Relaxed structures: Cm AlGa3N4(010) [wurtzite (11-20)] on Cmc21 Bi2SiO5(100)

1 cell of AlGa3N4(010) on 2 of Bi2SiO5(100), with [001] along [010]; the film is strained by +3.4% and −0.1% in the plane and −0.7% along its normal. The learned potential PET-MAD placed the film on the substrate, for up to three pairs of terminations. DFT then relaxed up to 6 Å on each side of the interface, with the rest of the substrate held and the rest of the film rigid, and the same atoms of each slab alone.

The strained slab of Cm AlGa3N4(010) [wurtzite (11-20)] alone (12 Al, 36 Ga and 48 N atoms), relaxed in r2SCAN+rVV10:
96
Lattice="0 5.467 0 -10.6202 0 0 0 0 30.72" pbc="T T F"
N -0.978 1.797 6.71
N -6.216 1.826 6.756
N -8.943 3.616 6.812
N -3.619 3.583 6.76
Ga -7.118 3.426 6.938
Ga -1.797 3.447 6.938
Ga -9.782 1.973 6.951
Al -4.443 1.996 6.974
Ga -6.977 0.882 8.242
Ga -1.684 0.871 8.239
N -8.964 0.848 8.287
N -3.68 0.923 8.304
Al -9.627 4.549 8.268
N -6.304 4.545 8.279
N -0.947 4.545 8.277
Ga -4.33 4.557 8.251
Ga -9.646 1.81 9.885
N -6.271 1.807 9.865
Al -4.329 1.811 9.891
N -1.01 1.797 9.857
Ga -7.003 3.622 9.879
N -3.666 3.598 9.87
Ga -1.676 3.627 9.881
N -9.005 3.667 9.879
N -8.972 0.855 11.438
Ga -6.982 0.904 11.431
N -3.689 0.924 11.441
Ga -1.692 0.895 11.43
Al -9.637 4.54 11.438
N -6.316 4.546 11.435
Ga -4.337 4.538 11.433
N -0.956 4.55 11.434
Ga -9.648 1.803 13.004
N -6.267 1.821 13.003
Al -4.327 1.802 13.003
N -1.008 1.814 13.002
Ga -7.002 3.629 13.002
N -3.669 3.588 13.004
Ga -1.677 3.64 13.003
N -9.001 3.658 13.003
N -8.979 0.854 14.574
Ga -6.987 0.906 14.573
N -3.691 0.924 14.574
Ga -1.692 0.895 14.573
Al -9.637 4.536 14.574
N -6.318 4.547 14.573
Ga -4.337 4.536 14.574
N -0.957 4.554 14.573
Ga -9.648 1.803 16.144
N -6.267 1.821 16.143
Al -4.327 1.802 16.144
N -1.008 1.814 16.143
Ga -7.002 3.629 16.143
N -3.669 3.588 16.144
Ga -1.677 3.64 16.143
N -9.001 3.658 16.144
N -8.979 0.854 17.715
Ga -6.987 0.906 17.714
N -3.691 0.924 17.714
Ga -1.692 0.895 17.714
Al -9.637 4.536 17.714
N -6.318 4.547 17.714
Ga -4.337 4.536 17.715
N -0.957 4.554 17.714
Ga -9.648 1.803 19.285
N -6.267 1.821 19.284
Al -4.327 1.802 19.285
N -1.008 1.814 19.284
Ga -7.002 3.629 19.284
N -3.669 3.588 19.285
Ga -1.677 3.64 19.284
N -9.001 3.658 19.285
Ga -6.99 0.895 20.83
N -3.697 0.934 20.847
Ga -1.694 0.888 20.835
Al -9.642 4.542 20.828
Ga -4.338 4.544 20.831
N -8.98 0.862 20.853
N -6.322 4.531 20.865
N -0.964 4.539 20.857
N -6.258 1.808 22.442
Al -4.319 1.82 22.447
N -0.999 1.81 22.44
N -3.663 3.584 22.432
N -8.992 3.654 22.418
Ga -9.642 1.823 22.467
Ga -6.999 3.602 22.478
Ga -1.672 3.614 22.476
Al -9.754 4.729 23.74
Ga -7.11 0.708 23.771
Ga -1.81 0.689 23.776
Ga -4.472 4.716 23.762
N -3.633 0.894 23.908
N -8.928 0.849 23.959
N -6.287 4.528 24.006
N -0.905 4.559 23.959
